Relaxed structures: Ca0.5Pb0.5SnO3/KTaO3 on PrScO3(001)

Each layer is strained to the substrate's lattice, and an alloy is one ordered cell. In a superlattice, the layers' middles were held while the interfaces relaxed.

Bulk Ca0.5Pb0.5SnO3, strained in its (001) plane, started from a⁻a⁻c⁻ tilts (Ca0.5Pb0.5SnO3), relaxed in r2SCAN:
{"group": "P2/c", "cell": {"a": 5.708, "b": 5.708, "c": 7.989, "beta": 90.0}, "sites": [["Ca", "2f", 0.5, 0.4846, 0.25], ["O", "2e", 0, 0.4229, 0.75], ["O", "2f", 0.5, 0.1014, 0.75], ["O", "4g", 0.2573, 0.257, 0.0528], ["O", "4g", 0.2575, 0.2572, 0.4472], ["Pb", "2e", 0, 0.0216, 0.25], ["Sn", "2c", 0, 0.5, 0], ["Sn", "2d", 0.5, 0, 0]]}

A superlattice of the two layers (5 Ca, 13 K, 72 O, 6 Pb, 11 Sn and 13 Ta atoms), relaxed in r2SCAN:
120
Lattice="5.708 0 0 0 5.708 0 0 0 47.8136" pbc="T T T"
Sn 0.008 5.698 0.01
O 4.191 1.387 0.288
O 4.281 4.232 0.26
Ca 2.848 5.529 1.95
Pb 5.637 2.815 1.968
O 2.557 3.016 1.986
O 0.468 5.663 2.02
O 4.005 1.171 3.597
O 4.467 4.091 3.681
Sn 5.683 0.01 4.005
Sn 2.853 2.857 4.001
O 1.225 1.618 4.314
O 1.682 4.538 4.361
Ca 2.79 0.226 5.992
O 3.27 2.623 5.995
Pb 0.061 2.984 5.989
O 5.157 5.702 5.999
O 1.254 1.593 7.637
O 1.679 4.523 7.605
Sn 0 0 7.993
Sn 2.854 2.854 7.993
O 4.029 1.185 8.382
O 4.454 4.115 8.35
O 0.548 0.015 9.992
Pb 5.641 2.728 9.992
O 2.43 3.076 9.992
Ca 2.911 5.48 9.992
O 4.029 1.185 11.601
O 4.454 4.115 11.633
Sn 0 0 11.99
Sn 2.854 2.854 11.99
O 1.254 1.593 12.347
O 1.679 4.523 12.379
Ca 2.797 0.228 13.988
O 3.278 2.632 13.988
Pb 0.067 2.98 13.988
O 5.16 5.693 13.988
O 1.241 1.605 15.642
O 1.682 4.53 15.604
Sn 5.697 0.003 15.976
Sn 2.864 2.852 15.979
O 4.449 4.119 16.331
O 4.01 1.169 16.355
Ca 2.893 5.474 17.942
Pb 5.687 2.754 18.018
O 2.461 3.067 17.968
O 0.515 5.705 17.965
O 4.036 1.179 19.611
O 4.408 4.106 19.764
Sn 2.836 2.804 19.973
Sn 5.7 5.705 19.96
O 1.182 1.619 20.189
O 1.486 4.338 20.258
Pb 0.141 3.03 21.893
K 2.849 0.047 21.993
O 2.981 2.798 22.044
O 5.538 5.665 22.047
O 1.41 4.246 23.919
Ta 5.696 0.11 23.99
O 1.4 1.415 23.951
Ta 2.892 2.942 23.993
O 4.275 1.42 24.076
O 4.257 4.275 24.062
K 2.843 0.048 25.986
O 2.808 2.837 25.976
K 0.01 2.91 25.987
O 0.033 5.679 25.975
O 4.288 1.41 27.941
O 4.268 4.264 27.946
Ta 0 0.102 27.954
O 1.415 1.411 27.967
Ta 2.849 2.956 27.956
O 1.434 4.265 27.971
K 2.854 0.026 29.944
O 2.858 2.84 29.936
K 5.706 2.88 29.944
O 5.7 5.696 29.936
Ta 0 0 31.917
O 1.427 1.427 31.917
O 4.281 1.427 31.917
Ta 2.854 2.854 31.917
O 1.427 4.281 31.917
O 4.281 4.281 31.917
O 0 0 33.904
K 2.854 0 33.904
K 0 2.854 33.904
O 2.854 2.854 33.904
Ta 0 0 35.891
O 1.427 1.427 35.891
O 4.281 1.427 35.891
Ta 2.854 2.854 35.891
O 1.427 4.281 35.891
O 4.281 4.281 35.891
O 0 0 37.878
K 2.854 0 37.878
K 0 2.854 37.878
O 2.854 2.854 37.878
O 1.409 1.42 39.859
O 4.257 1.433 39.87
Ta 2.943 2.85 39.859
O 1.405 4.285 39.859
O 4.261 4.272 39.869
Ta 0.093 5.704 39.873
K 0.031 2.833 41.849
O 2.827 2.866 41.849
K 2.879 5.687 41.849
O 0.012 0.01 41.85
O 4.28 1.455 43.793
Ta 2.874 2.77 43.818
O 4.29 4.296 43.801
O 1.448 1.453 43.864
O 1.429 4.301 43.871
Ta 0.003 5.621 43.855
O 5.611 0.027 45.79
K 0.001 2.834 45.811
O 2.976 2.851 45.839
K 2.86 5.687 45.806
O 1.511 4.29 47.703
O 1.447 1.47 47.754
Ta 2.799 2.837 47.792
